Relaxed point defects in Ba6Ge2O (P21/c)

Each is one defect in a periodic cell, named by the atoms that it adds and removes. Nearby atoms may have rearranged, and its site needn't be the most stable one. Unless it was free, the lattice is the bulk crystal's, which may come from another functional.

Ga in place of one Ge atom (Ba36GaGe11O6, charge -1), relaxed in r2SCAN:
54
Lattice="7.6109 8.1346 0.0055 7.6321 0 11.0248 7.5897 -8.1346 -11.0137" pbc="T T T"
Ba 16.012 0.265 -8.383
Ge 7.403 -4.634 -8.3
Ge 11.602 -0.616 -8.294
Ba 10.614 -3.815 -8.141
Ba 12.817 1.633 -6.159
Ba 6.022 -2.605 -6.096
Ba 13.6 -2.56 -6.056
O 11.399 -4.08 -5.512
Ba 9.187 -5.544 -4.918
Ba 9.967 -1.65 -4.879
Ba 17.611 -1.634 -4.859
Ba 12.231 -4.25 -2.866
Ba 12.187 3.775 -2.875
Ga 11.236 0.553 -2.765
Ge 7.787 -3.509 -2.74
Ge 15.459 -3.483 -2.741
Ge 18.822 0.614 -2.743
Ba 6.797 -0.274 -2.623
Ba 14.435 -0.225 -2.632
Ba 16.628 -5.7 -0.596
Ba 9.842 -1.471 -0.585
Ba 17.467 -1.463 -0.551
Ba 9.031 2.397 -0.626
Ba 16.63 2.431 -0.596
Ba 9.859 6.677 -0.586
O 0.007 -0.001 -0.006
O 7.585 0.004 0.013
O 15.245 0.01 0.016
Ba 12.982 -6.676 0.566
Ba 6.203 -2.443 0.612
Ba 13.78 -2.415 0.586
Ba 12.978 1.445 0.579
Ba 5.365 1.468 0.568
Ba 6.223 5.694 0.614
Ba 8.421 0.232 2.638
Ba 16.038 0.253 2.642
Ge 4.015 -0.602 2.758
Ge 11.613 -0.596 2.788
Ge 7.393 3.471 2.773
Ge 15.012 3.485 2.772
Ba 10.609 -3.802 2.877
Ba 10.621 4.311 2.88
Ba 5.224 1.645 4.894
Ba 12.831 1.636 4.885
Ba 13.651 5.534 4.948
O 11.421 -4.057 5.503
O 11.426 4.076 5.519
Ba 9.209 2.596 6.083
Ba 16.82 2.586 6.103
Ba 10.025 -1.645 6.155
Ba 12.211 3.822 8.157
Ge 11.219 0.624 8.275
Ge 15.437 4.661 8.287
Ba 6.831 -0.245 8.382

Ga in place of one Ge atom (Ba36GaGe11O6, charge +1), relaxed in r2SCAN:
54
Lattice="7.6109 8.1346 0.0055 7.6321 0 11.0248 7.5897 -8.1346 -11.0137" pbc="T T T"
Ba 16.027 0.228 -8.388
Ge 7.405 -4.66 -8.305
Ge 11.616 -0.63 -8.288
Ba 10.627 -3.835 -8.133
Ba 12.8 1.636 -6.17
Ba 6.035 -2.639 -6.095
Ba 13.617 -2.581 -6.061
O 11.413 -4.082 -5.498
Ba 9.199 -5.546 -4.907
Ba 10.013 -1.656 -4.877
Ba 17.648 -1.646 -4.884
Ba 12.23 -4.27 -2.882
Ba 12.194 3.782 -2.905
Ga 11.234 0.558 -2.761
Ge 7.797 -3.514 -2.723
Ge 15.457 -3.477 -2.733
Ge 18.818 0.61 -2.741
Ba 6.804 -0.275 -2.617
Ba 14.454 -0.228 -2.625
Ba 16.625 -5.705 -0.583
Ba 9.846 -1.479 -0.558
Ba 8.967 2.388 -0.586
Ba 16.628 2.415 -0.568
Ba 9.843 6.669 -0.594
Ba 17.476 -1.465 -0.545
O 7.575 -0.026 0.017
O 15.243 -0.02 0.032
O 7.621 8.121 0.002
Ba 12.991 -6.707 0.552
Ba 6.231 -2.456 0.602
Ba 13.805 -2.423 0.576
Ba 5.353 1.431 0.584
Ba 13.015 1.419 0.617
Ba 6.232 5.677 0.602
Ba 8.419 0.209 2.651
Ba 16.05 0.199 2.652
Ge 4.021 -0.637 2.77
Ge 11.619 -0.615 2.814
Ge 15.023 3.449 2.763
Ge 7.419 3.451 2.761
Ba 10.64 -3.821 2.885
Ba 10.652 4.281 2.901
Ba 5.213 1.628 4.894
Ba 12.813 1.621 4.922
Ba 13.673 5.511 4.957
O 11.431 -4.078 5.496
O 11.43 4.063 5.521
Ba 9.201 2.602 6.087
Ba 16.809 2.612 6.093
Ba 10.053 -1.636 6.153
Ba 12.21 3.819 8.157
Ge 11.227 0.619 8.278
Ge 15.439 4.659 8.295
Ba 6.83 -0.239 8.382

Ga in place of one Ge atom (Ba36GaGe11O6, atomic moments summing to 0.3 μB), relaxed in r2SCAN:
54
Lattice="7.6109 8.1346 0.0055 7.6321 0 11.0248 7.5897 -8.1346 -11.0137" pbc="T T T"
Ba 16.018 0.255 -8.378
Ge 7.387 -4.644 -8.301
Ge 11.61 -0.616 -8.284
Ba 10.59 -3.803 -8.131
Ba 12.829 1.627 -6.166
Ba 6.026 -2.608 -6.112
Ba 13.615 -2.579 -6.065
O 11.403 -4.085 -5.507
Ba 9.173 -5.523 -4.899
Ba 9.987 -1.654 -4.852
Ba 17.598 -1.637 -4.872
Ba 12.243 -4.262 -2.875
Ba 12.138 3.808 -2.925
Ge 18.815 0.612 -2.75
Ge 7.736 -3.507 -2.726
Ge 15.464 -3.473 -2.739
Ba 6.8 -0.269 -2.653
Ga 11.205 0.605 -2.738
Ba 14.425 -0.223 -2.637
Ba 16.615 -5.682 -0.587
Ba 9.863 -1.475 -0.569
Ba 17.464 -1.465 -0.55
Ba 8.964 2.329 -0.58
Ba 16.635 2.437 -0.589
Ba 9.797 6.684 -0.568
O 7.573 -0.01 0.015
O 15.241 0.005 0.023
Ba 12.981 -6.683 0.563
Ba 6.242 -2.389 0.561
Ba 13.791 -2.439 0.574
Ba 13.043 1.425 0.574
Ba 5.33 1.451 0.57
Ba 6.214 5.68 0.61
Ba 16.058 0.243 2.645
Ge 4.023 -0.664 2.733
Ba 8.397 0.213 2.676
Ge 14.989 3.498 2.727
Ge 11.601 -0.586 2.782
Ge 7.442 3.455 2.759
Ba 10.614 -3.805 2.879
Ba 10.673 4.258 2.931
Ba 5.201 1.629 4.861
Ba 12.833 1.612 4.902
Ba 13.649 5.522 4.95
O 11.428 -4.064 5.506
O 11.405 4.071 5.514
Ba 10.024 -1.639 6.149
Ba 9.188 2.59 6.098
Ba 16.81 2.586 6.105
Ba 12.208 3.827 8.157
Ge 11.212 0.611 8.292
Ge 15.455 4.639 8.325
Ba 6.805 -0.251 8.377
O 7.642 0.001 11.01

One interstitial H atom (Ba12Ge4HO2), relaxed in r2SCAN with the lattice free:
19
Lattice="7.5425 -0.0253 -0.0069 -0.027 8.0738 0.0523 -7.5941 16.2438 11.0799" pbc="T T T"
H 3.759 4.115 0.089
O -0.026 8.164 0.119
Ba 5.364 1.567 0.564
Ba 6.114 5.789 0.601
Ge 3.957 7.563 2.774
Ba 0.73 8.434 2.818
Ge -0.202 11.684 2.809
Ba 3.062 4.362 2.964
Ba -2.486 9.818 4.993
Ba -1.56 13.69 5.036
O -3.81 12.249 5.633
Ba 1.483 10.783 6.223
Ba 2.409 14.655 6.266
Ba -3.139 20.112 8.294
Ge 0.126 12.789 8.449
Ba -0.807 16.04 8.44
Ge -4.033 16.91 8.484
Ba -6.19 18.685 10.657
Ba -5.44 22.907 10.694

One interstitial H atom (Ba36Ge12HO6, charge +1), relaxed in r2SCAN:
55
Lattice="7.6109 8.1346 0.0055 7.6321 0 11.0248 7.5897 -8.1346 -11.0137" pbc="T T T"
Ge 7.478 -4.664 -8.274
Ge 11.633 -0.655 -8.285
Ba 15.99 0.219 -8.335
Ba 10.726 -3.885 -8.134
Ba 6.04 -2.617 -6.104
Ba 13.642 -2.604 -6.079
Ba 12.796 1.624 -6.149
O 3.804 -4.065 -5.505
O 11.404 -4.076 -5.524
Ba 9.184 -5.543 -4.918
Ba 9.991 -1.637 -4.88
Ba 17.605 -1.615 -4.847
Ba 12.212 -4.326 -2.87
Ba 12.252 3.797 -2.874
Ge 11.222 0.598 -2.767
Ge 7.839 -3.475 -2.741
Ge 15.465 -3.525 -2.654
Ge 18.84 0.565 -2.695
Ba 14.418 -0.263 -2.616
Ba 6.81 -0.247 -2.642
Ba 9.853 -1.453 -0.581
Ba 16.629 2.436 -0.595
Ba 9.034 2.452 -0.62
Ba 9.878 6.676 -0.563
Ba 16.663 -5.758 -0.498
Ba 17.423 -1.49 -0.504
O 0.015 0.01 0.002
O 7.602 0.023 0.008
O 15.253 -0.017 0.014
H 3.822 4.072 0.006
Ba 5.434 1.497 0.528
Ba 6.196 5.763 0.523
Ba 12.978 -6.666 0.585
Ba 6.225 -2.433 0.618
Ba 13.821 -2.447 0.643
Ba 13 1.459 0.605
Ba 8.433 0.269 2.64
Ge 4.014 -0.559 2.715
Ba 16.043 0.253 2.664
Ge 7.386 3.53 2.68
Ge 11.628 -0.592 2.787
Ge 15.009 3.479 2.764
Ba 10.599 -3.793 2.895
Ba 10.637 4.334 2.893
Ba 5.245 1.618 4.874
Ba 12.858 1.641 4.903
Ba 13.665 5.55 4.941
O 11.447 4.086 5.549
Ba 9.212 2.611 6.105
Ba 16.809 2.625 6.126
Ba 10.053 -1.619 6.174
Ba 12.132 3.889 8.157
Ge 11.222 0.661 8.304
Ge 15.378 4.674 8.3
Ba 6.864 -0.21 8.359

One interstitial H atom (Ba36Ge12HO6, charge -1), relaxed in r2SCAN:
55
Lattice="7.6109 8.1346 0.0055 7.6321 0 11.0248 7.5897 -8.1346 -11.0137" pbc="T T T"
H 10.312 -6.117 -9.606
Ba 8.613 -7.732 -8.477
Ge 7.263 -4.575 -8.255
Ge 11.565 -0.59 -8.265
Ba 10.532 -3.912 -8.197
Ba 12.846 1.644 -6.163
Ba 13.603 -2.562 -6.112
Ba 5.974 -2.567 -6.047
O 11.372 -4.025 -5.5
O 11.386 4.075 -5.483
Ba 9.176 -5.502 -4.91
Ba 9.975 -1.623 -4.909
Ba 17.646 -1.616 -4.887
Ba 9.197 2.575 -4.907
Ba 12.166 -4.254 -2.868
Ge 15.37 -3.396 -2.808
Ba 12.16 3.815 -2.844
Ge 7.778 -3.476 -2.739
Ge 11.193 0.586 -2.735
Ge 18.812 0.657 -2.743
Ba 6.774 -0.255 -2.575
Ba 14.423 -0.192 -2.644
Ba 16.62 -5.642 -0.683
Ba 9.812 -1.464 -0.555
Ba 17.462 -1.414 -0.589
Ba 8.93 2.426 -0.55
Ba 16.599 2.46 -0.576
Ba 9.814 6.676 -0.582
O 7.578 -0.036 0.026
O 15.203 0.025 -0.003
Ba 12.997 -6.651 0.603
Ba 13.796 -2.408 0.591
Ba 12.958 1.461 0.578
Ba 6.171 -2.414 0.677
Ba 5.16 1.467 0.68
Ba 6.214 5.747 0.678
Ba 15.997 0.226 2.636
Ba 8.322 0.232 2.651
Ge 15.037 3.445 2.747
Ge 11.56 -0.582 2.757
Ge 7.372 3.46 2.767
Ba 10.642 -3.821 2.891
Ba 10.629 4.27 2.901
Ge 4.179 -0.761 2.953
Ba 12.82 1.611 4.893
Ba 5.253 1.634 4.953
Ba 13.695 5.449 4.989
O 11.442 3.99 5.535
Ba 9.187 2.617 6.094
Ba 9.987 -1.624 6.152
Ba 12.283 3.795 8.157
Ge 11.215 0.597 8.27
Ge 15.494 4.662 8.303
Ba 6.794 -0.273 8.404
O 7.651 0.023 10.99

One interstitial Cl atom (Ba36ClGe12O6, charge -1), relaxed in r2SCAN:
55
Lattice="7.6109 8.1346 0.0055 7.6321 0 11.0248 7.5897 -8.1346 -11.0137" pbc="T T T"
Cl 10.591 -6.076 -8.615
Ba 15.942 0.114 -8.399
Ge 11.687 -0.396 -8.348
Ba 10.197 -3.273 -8.11
Ba 13.55 -2.668 -6.176
Ba 12.838 1.641 -6.131
O 11.243 -3.872 -5.565
Ba 9.149 -5.478 -5.083
Ba 17.626 -1.743 -5.009
Ba 9.995 -1.595 -4.74
Ba 12.198 -4.336 -2.963
Ge 18.818 0.607 -2.97
Ba 12.211 3.826 -2.87
Ge 7.817 -3.494 -2.807
Ge 15.429 -3.511 -2.719
Ba 14.462 -0.258 -2.742
Ge 11.251 0.616 -2.679
Ba 6.803 -0.287 -2.595
Ba 17.493 -1.383 -0.727
Ba 16.642 2.449 -0.692
Ba 9.012 2.406 -0.596
Ba 16.691 -5.675 -0.529
Ba 9.862 -1.479 -0.542
Ba 9.863 6.591 -0.511
O 15.296 0.08 -0.119
O 7.614 -0.055 0.011
O 7.656 8.101 0.002
Ba 13.038 -6.622 0.469
Ba 13.809 -2.426 0.513
Ba 13.025 1.414 0.51
Ba 6.239 -2.52 0.626
Ba 5.371 1.394 0.602
Ba 6.178 5.651 0.591
Ba 16.071 0.319 2.554
Ge 14.719 -4.651 2.697
Ge 11.606 -0.59 2.719
Ba 8.371 0.161 2.661
Ge 7.444 3.422 2.731
Ge 15.109 3.405 2.745
Ge 4.209 -1.115 2.766
Ba 10.742 4.01 2.843
Ba 10.711 -3.875 2.854
Ba 5.09 1.513 4.705
Ba 13.602 -2.555 4.916
Ba 12.866 1.546 4.91
Ba 13.692 5.388 4.952
O 11.464 3.868 5.523
O 18.996 4.084 5.533
Ba 9.168 2.546 6.097
Ba 16.833 2.578 6.103
Ba 10.003 -1.672 6.178
Ba 12.246 3.756 8.132
Ge 11.242 0.548 8.33
Ge 15.468 4.631 8.308
Ba 6.836 -0.277 8.364

One interstitial Cl atom (Ba36ClGe12O6, charge +1), relaxed in r2SCAN:
55
Lattice="7.6109 8.1346 0.0055 7.6321 0 11.0248 7.5897 -8.1346 -11.0137" pbc="T T T"
Ge 7.426 -4.665 -8.278
Ge 11.61 -0.636 -8.256
Ba 16.022 0.278 -8.329
Ba 10.629 -3.835 -7.998
Ba 6.033 -2.616 -6.092
Ba 13.646 -2.6 -6.064
Ba 12.809 1.631 -6.146
O 3.797 -4.07 -5.509
O 11.387 -4.055 -5.462
Ba 9.178 -5.559 -4.862
Ba 17.597 -1.629 -4.878
Ba 9.984 -1.617 -4.835
Ba 12.204 -4.324 -2.857
Ba 12.222 3.807 -2.878
Ge 7.815 -3.475 -2.733
Ge 15.434 -3.498 -2.715
Ge 11.199 0.609 -2.746
Ge 18.82 0.581 -2.729
Ba 6.815 -0.254 -2.641
Ba 14.384 -0.252 -2.634
Ba 16.52 -5.814 -0.598
Ba 9.857 -1.464 -0.566
Ba 17.378 -1.413 -0.558
Ba 9.023 2.443 -0.622
Ba 16.601 2.461 -0.584
Ba 9.911 6.682 -0.577
O 7.626 -0.02 0.016
O 15.213 0.014 -0.004
Cl 3.809 4.063 0.001
O 7.614 8.131 0.004
Ba 12.928 -6.69 0.59
Ba 6.239 -2.47 0.596
Ba 13.817 -2.452 0.635
Ba 5.462 1.406 0.572
Ba 12.982 1.458 0.58
Ba 6.322 5.805 0.612
Ba 8.454 0.244 2.646
Ge 4.018 -0.589 2.74
Ba 16.024 0.248 2.654
Ge 7.406 3.488 2.73
Ge 15.023 3.468 2.748
Ge 11.639 -0.616 2.759
Ba 10.616 -3.813 2.889
Ba 10.635 4.316 2.868
Ba 12.854 1.61 4.849
Ba 5.241 1.62 4.89
Ba 13.657 5.552 4.874
O 11.449 4.049 5.475
Ba 9.191 2.591 6.077
Ba 16.805 2.61 6.104
Ba 10.029 -1.639 6.16
Ba 12.209 3.825 8.01
Ba 6.814 -0.286 8.342
Ge 11.229 0.627 8.27
Ge 15.41 4.656 8.292

One interstitial Cl atom (Ba36ClGe12O6, atomic moments summing to 0.3 μB), relaxed in r2SCAN:
55
Lattice="7.6109 8.1346 0.0055 7.6321 0 11.0248 7.5897 -8.1346 -11.0137" pbc="T T T"
Cl 10.586 -6.083 -8.62
Ba 15.931 0.118 -8.391
Ge 11.697 -0.413 -8.338
Ba 10.182 -3.282 -8.082
Ba 13.56 -2.688 -6.188
Ba 12.85 1.641 -6.129
O 11.247 -3.885 -5.555
Ba 9.137 -5.474 -5.062
Ba 17.598 -1.747 -4.997
Ba 10.03 -1.589 -4.697
Ba 12.228 -4.365 -2.974
Ge 18.806 0.593 -2.971
Ba 12.155 3.883 -2.908
Ge 7.775 -3.49 -2.79
Ge 15.435 -3.503 -2.724
Ba 14.452 -0.254 -2.74
Ba 6.823 -0.282 -2.63
Ge 11.238 0.683 -2.647
Ba 17.49 -1.391 -0.718
Ba 16.652 2.455 -0.694
Ba 16.679 -5.659 -0.522
Ba 9.9 -1.463 -0.539
Ba 8.983 2.338 -0.547
Ba 9.802 6.614 -0.509
O 15.288 0.062 -0.095
O 0.048 -0.03 -0.015
O 7.617 -0.038 0.005
Ba 13.032 -6.63 0.477
Ba 13.816 -2.438 0.51
Ba 13.097 1.423 0.512
Ba 6.297 -2.454 0.571
Ba 5.339 1.4 0.576
Ba 6.165 5.634 0.589
Ba 16.094 0.318 2.573
Ge 14.71 -4.655 2.693
Ge 4.203 -1.153 2.694
Ge 11.613 -0.57 2.701
Ba 8.377 0.176 2.688
Ge 7.477 3.413 2.718
Ge 15.101 3.422 2.7
Ba 10.72 -3.869 2.857
Ba 10.777 3.969 2.901
Ba 5.069 1.49 4.684
Ba 13.619 -2.548 4.895
Ba 12.866 1.535 4.914
Ba 13.688 5.39 4.926
O 11.406 -4.044 5.542
O 11.441 3.879 5.514
Ba 9.149 2.531 6.109
Ba 16.832 2.583 6.107
Ba 9.99 -1.654 6.164
Ba 12.243 3.759 8.123
Ge 11.251 0.536 8.336
Ge 15.481 4.602 8.344
Ba 6.819 -0.284 8.356

One interstitial Cu atom (Ba36CuGe12O6, charge +1), loosely relaxed in r2SCAN:
55
Lattice="7.6109 8.1346 0.0055 7.6321 0 11.0248 7.5897 -8.1346 -11.0137" pbc="T T T"
Ba 15.361 -0.227 -8.357
Cu 9.983 -6.479 -8.264
Ge 7.879 -4.911 -8.254
Ge 11.631 -0.415 -8.285
Ba 10.953 -3.549 -8.149
Ba 6.138 -2.72 -6.169
Ba 12.759 1.628 -5.998
Ba 13.691 -2.661 -5.854
O 11.465 -4.018 -5.427
Ba 9.223 -5.567 -4.995
Ba 9.96 -1.645 -4.887
Ba 17.58 -1.561 -4.835
Ba 12.171 3.895 -2.858
Ba 12.146 -4.303 -2.805
Ge 7.783 -3.442 -2.772
Ge 11.139 0.645 -2.791
Ge 18.859 0.619 -2.751
Ge 15.388 -3.489 -2.684
Ba 6.793 -0.214 -2.658
Ba 14.327 -0.24 -2.581
Ba 16.567 2.441 -0.651
Ba 9.001 2.451 -0.69
Ba 9.866 -1.437 -0.57
Ba 17.466 -1.445 -0.605
Ba 9.796 6.736 -0.579
Ba 16.683 -5.714 -0.51
O 15.189 -0.054 0.035
O 7.601 0.03 0.03
Ba 6.206 5.596 0.305
Ba 12.962 -6.67 0.421
Ba 6.212 -2.394 0.548
Ba 5.347 1.467 0.582
Ba 12.952 1.455 0.583
Ba 13.974 -2.504 0.691
Ba 16.059 0.325 2.621
Ba 8.523 0.373 2.603
Ge 14.959 3.529 2.708
Ge 7.35 3.61 2.732
Ba 10.559 -3.859 2.85
Ge 11.694 -0.684 2.756
Ge 3.637 -0.417 2.763
Ba 10.553 4.431 2.847
Ba 12.841 1.643 4.833
Ba 5.205 1.695 4.886
Ba 13.602 5.583 4.904
O 11.478 -4.074 5.463
O 11.388 4.141 5.476
Ba 16.783 2.645 6.047
Ba 10.068 -1.613 6.061
Ba 9.217 2.643 6.113
Ba 12.203 3.822 8.083
Ge 15.421 4.688 8.202
Ba 6.88 -0.17 8.289
Ge 11.221 0.605 8.255
O 15.103 8.05 10.921

One interstitial Cu atom (Ba36CuGe12O6, charge +3), relaxed in r2SCAN:
55
Lattice="7.6109 8.1346 0.0055 7.6321 0 11.0248 7.5897 -8.1346 -11.0137" pbc="T T T"
Cu 13.103 -3.135 -8.629
Ge 11.777 -1.052 -8.38
Ba 15.782 -0.109 -8.38
Ge 7.142 -4.846 -8.247
Ba 10.311 -4.062 -7.896
Ba 12.68 1.485 -6.188
Ba 6.026 -2.689 -6.054
Ba 13.586 -2.692 -5.74
O 3.785 -4.054 -5.486
O 11.264 -4.177 -5.339
Ba 17.669 -1.611 -4.862
Ba 9.083 -5.668 -4.756
Ba 9.948 -1.736 -4.733
Ba 12.22 3.768 -2.878
Ge 11.204 0.59 -2.753
Ba 12.115 -4.41 -2.75
Ge 15.386 -3.533 -2.657
Ge 7.803 -3.468 -2.644
Ba 6.817 -0.212 -2.605
Ge 18.929 0.488 -2.645
Ba 14.389 -0.293 -2.524
Ba 8.988 2.512 -0.651
Ba 2.352 -1.376 -0.633
Ba 16.602 -5.744 -0.479
Ba 17.412 -1.524 -0.5
Ba 9.864 -1.384 -0.502
Ba 16.562 2.445 -0.493
Ba 6.241 5.97 -0.184
O 7.597 0.084 0.024
O 15.256 -0.022 0.083
Ba 6.257 -2.397 0.621
Ba 20.556 1.421 0.585
Ba 13.01 1.462 0.641
Ba 5.427 1.58 0.616
Ba 13.802 -2.481 0.683
Ge 7.452 3.702 2.644
Ge 3.918 -0.52 2.72
Ba 16.135 0.197 2.669
Ba 8.448 0.375 2.651
Ge 15.052 3.448 2.748
Ge 11.626 -0.579 2.797
Ba 10.646 -3.749 2.914
Ba 10.699 4.377 2.872
Ba 12.891 1.645 4.879
Ba 5.152 1.668 4.862
Ba 13.731 5.576 4.925
O 11.467 4.15 5.514
Ba 10.103 -1.58 6.133
Ba 16.821 2.643 6.076
Ba 9.238 2.684 6.077
Ba 6.998 0.049 8.148
Ba 12.214 3.856 8.053
Ge 11.261 0.72 8.246
Ge 15.482 4.769 8.161
O 7.694 0.056 10.894

One interstitial Cu atom (Ba36CuGe12O6, charge -1), loosely relaxed in r2SCAN:
55
Lattice="7.6109 8.1346 0.0055 7.6321 0 11.0248 7.5897 -8.1346 -11.0137" pbc="T T T"
Ba 15.967 0.043 -8.386
Ge 7.368 -5.023 -8.337
Ge 11.839 -0.67 -8.255
Ba 10.923 -3.955 -8.203
Ba 12.842 1.67 -6.176
Ba 13.671 -2.589 -6.008
O 11.456 -4.121 -5.504
Ba 9.974 -1.634 -5.153
Ba 9.167 -5.497 -5.069
Ba 17.602 -1.634 -4.76
Ba 12.135 -4.263 -2.868
Ba 12.208 3.83 -2.938
Ge 7.803 -3.443 -2.84
Ge 11.2 0.58 -2.84
Ge 15.396 -3.484 -2.68
Ba 6.867 -0.208 -2.687
Ge 18.794 0.611 -2.696
Ba 14.411 -0.237 -2.632
Ba 16.576 2.44 -0.706
Ba 2.277 -1.436 -0.632
Ba 9.845 -1.45 -0.63
Ba 9.078 2.425 -0.605
Ba 16.594 -5.72 -0.533
Ba 17.443 -1.485 -0.383
O 7.643 0.028 -0.049
O 15.213 0.093 -0.041
Ba 12.974 -6.699 0.55
Ba 5.401 1.434 0.494
Ba 6.278 5.68 0.546
Ba 6.188 -2.405 0.563
Ba 13.845 -2.351 0.649
Ba 13.008 1.498 0.624
Ba 8.342 0.251 2.627
Ba 16.264 0.415 2.606
Ge 11.524 -0.552 2.72
Ge 4.049 -0.534 2.746
Ge 7.399 3.483 2.773
Ge 14.939 3.605 2.759
Ba 10.55 -3.737 2.851
Cu 15.849 -2.857 2.936
Ba 10.617 4.364 2.892
Ba 12.821 1.683 4.827
Ba 13.595 -2.435 4.903
Ba 13.592 5.593 4.947
Ba 5.246 1.592 4.964
O 11.38 -4.004 5.473
O 11.395 4.102 5.546
Ba 9.978 -1.613 6.123
Ba 9.214 2.603 6.134
Ba 16.816 2.655 6.102
Ge 11.282 0.592 8.224
Ba 12.238 3.804 8.167
Ge 15.463 4.645 8.305
Ba 6.802 -0.264 8.396
O 7.672 -0.024 10.946

One interstitial Cu atom (Ba36CuGe12O6, charge -3), relaxed in r2SCAN:
55
Lattice="7.6109 8.1346 0.0055 7.6321 0 11.0248 7.5897 -8.1346 -11.0137" pbc="T T T"
Ge 7.313 -5.047 -8.406
Ba 15.946 0.044 -8.379
Ba 10.909 -3.941 -8.23
Ge 11.883 -0.705 -8.238
Ba 12.824 1.704 -6.192
Ba 13.709 -2.635 -6.017
O 11.518 -4.146 -5.493
Ba 9.123 -5.386 -5.157
Ba 10.013 -1.608 -5.102
Ba 17.595 -1.626 -4.775
Ba 12.24 3.862 -2.92
Ba 12.158 -4.314 -2.844
Ge 7.838 -3.397 -2.821
Ge 11.203 0.668 -2.8
Ge 15.413 -3.48 -2.696
Ba 6.911 -0.193 -2.695
Ge 18.826 0.597 -2.729
Ba 14.392 -0.254 -2.621
Ba 16.567 2.418 -0.729
Ba 2.272 -1.424 -0.646
Ba 9.883 -1.422 -0.634
Ba 9.066 2.45 -0.619
Ba 16.556 -5.705 -0.522
Ba 17.436 -1.506 -0.466
O 7.664 0.037 -0.031
O 15.227 0.07 -0.042
Ba 12.949 -6.705 0.541
Ba 5.415 1.456 0.512
Ba 6.237 -2.384 0.565
Ba 13.046 1.532 0.63
Ba 6.3 5.689 0.555
Ba 13.887 -2.339 0.665
Ba 8.348 0.302 2.627
Ba 16.305 0.354 2.611
Ge 4.073 -0.52 2.754
Ge 11.534 -0.488 2.76
Ge 7.448 3.488 2.764
Ge 14.944 3.604 2.761
Ba 10.566 -3.719 2.852
Ba 10.658 4.385 2.882
Cu 15.881 -2.913 3.07
Ba 13.65 -2.398 4.923
Ba 12.884 1.714 4.867
Ba 5.251 1.619 4.999
Ba 13.623 5.603 4.968
O 11.41 -3.997 5.479
O 11.415 4.126 5.553
Ba 10.023 -1.588 6.108
Ba 9.225 2.624 6.096
Ba 16.833 2.68 6.098
Ge 11.307 0.605 8.213
Ba 12.226 3.809 8.196
Ge 15.445 4.686 8.283
Ba 6.838 -0.25 8.385
O 15.287 8.073 10.94

One interstitial Cu atom (Ba36CuGe12O6, charge -2, atomic moments summing to 0.3 μB), relaxed in r2SCAN:
55
Lattice="7.6109 8.1346 0.0055 7.6321 0 11.0248 7.5897 -8.1346 -11.0137" pbc="T T T"
Ge 7.292 -5.05 -8.364
Ba 15.936 0.042 -8.376
Ba 10.9 -3.941 -8.213
Ge 11.891 -0.734 -8.224
Ba 12.806 1.673 -6.184
Ba 13.701 -2.636 -6.024
O 11.483 -4.126 -5.493
Ba 9.103 -5.413 -5.141
Ba 9.99 -1.627 -5.122
Ba 17.589 -1.627 -4.766
Ba 12.139 -4.296 -2.877
Ba 12.211 3.842 -2.936
Ge 7.802 -3.421 -2.807
Ge 11.2 0.619 -2.804
Ge 15.399 -3.477 -2.694
Ba 6.871 -0.206 -2.693
Ge 18.812 0.622 -2.73
Ba 14.41 -0.231 -2.64
Ba 16.575 2.397 -0.709
Ba 2.263 -1.437 -0.626
Ba 9.844 -1.43 -0.631
Ba 9.063 2.441 -0.599
Ba 16.536 -5.702 -0.502
Ba 17.443 -1.494 -0.452
O 15.22 0.093 -0.051
O 7.639 0.031 -0.039
Ba 5.402 1.447 0.527
Ba 6.209 -2.411 0.559
Ba 20.549 1.41 0.565
Ba 13.024 1.513 0.623
Ba 6.285 5.681 0.561
Ba 13.879 -2.337 0.66
Ba 8.335 0.263 2.631
Ba 16.31 0.391 2.598
Ge 4.05 -0.543 2.739
Ge 11.526 -0.533 2.72
Ge 7.424 3.467 2.763
Ge 14.921 3.609 2.767
Ba 10.549 -3.755 2.86
Ba 10.625 4.363 2.895
Cu 15.867 -2.895 2.988
Ba 12.85 1.686 4.829
Ba 13.635 -2.434 4.904
Ba 13.593 5.594 4.947
Ba 5.233 1.61 4.968
O 11.376 -4.007 5.476
O 11.399 4.103 5.544
Ba 9.99 -1.612 6.11
Ba 9.209 2.611 6.119
Ba 16.811 2.644 6.1
Ge 11.28 0.595 8.226
Ba 12.233 3.811 8.17
Ge 15.459 4.656 8.297
Ba 6.812 -0.255 8.396
O 15.276 8.079 10.951

One interstitial Cu atom (Ba36CuGe12O6, atomic moments summing to 0.3 μB), loosely relaxed in r2SCAN:
55
Lattice="7.6109 8.1346 0.0055 7.6321 0 11.0248 7.5897 -8.1346 -11.0137" pbc="T T T"
Ge 7.185 -4.64 -8.295
Ge 11.664 -0.565 -8.318
Ba 15.752 0.217 -8.319
Ba 10.442 -3.743 -8.114
Ba 13.598 -2.627 -6.112
Ba 12.734 1.684 -6.133
O 11.34 -3.997 -5.535
Ba 9.164 -5.559 -5.028
Ba 17.632 -1.645 -4.965
Ba 9.981 -1.606 -4.885
Ba 12.174 -4.302 -2.921
Ba 12.228 3.851 -2.861
Ge 7.829 -3.474 -2.813
Ge 11.197 0.628 -2.772
Ge 18.8 0.618 -2.822
Ge 15.422 -3.477 -2.7
Ba 14.403 -0.223 -2.696
Ba 6.834 -0.267 -2.627
Ba 9.86 -1.438 -0.569
Ba 17.411 -1.4 -0.647
Ba 9.099 2.463 -0.617
Ba 16.605 2.483 -0.644
Ba 2.273 -1.375 -0.462
Ba 16.596 -5.771 -0.422
O 15.251 0.057 -0.053
O 7.658 -0.023 0.022
O 22.768 -0.005 -0.012
Ba 12.907 -6.597 0.493
Ba 5.528 1.589 0.463
Ba 6.206 5.766 0.531
Ba 6.209 -2.418 0.647
Ba 13.793 -2.426 0.557
Ba 13.022 1.46 0.551
Cu 3.251 1.175 2.286
Ba 8.434 0.273 2.65
Ba 16.076 0.281 2.605
Ge 11.61 -0.543 2.745
Ge 7.447 3.543 2.691
Ge 15.044 3.458 2.744
Ba 10.649 -3.765 2.876
Ge 4.13 -0.913 2.851
Ba 10.704 4.131 2.877
Ba 5.189 1.667 4.803
Ba 13.62 -2.572 4.922
Ba 12.856 1.588 4.918
Ba 13.708 5.485 4.949
O 11.377 -4.013 5.548
O 11.471 4 5.542
Ba 9.193 2.601 6.128
Ba 16.789 2.625 6.113
Ba 10.024 -1.627 6.22
Ba 12.166 3.841 8.105
Ge 11.26 0.634 8.306
Ge 15.397 4.674 8.326
Ba 6.817 -0.198 8.358
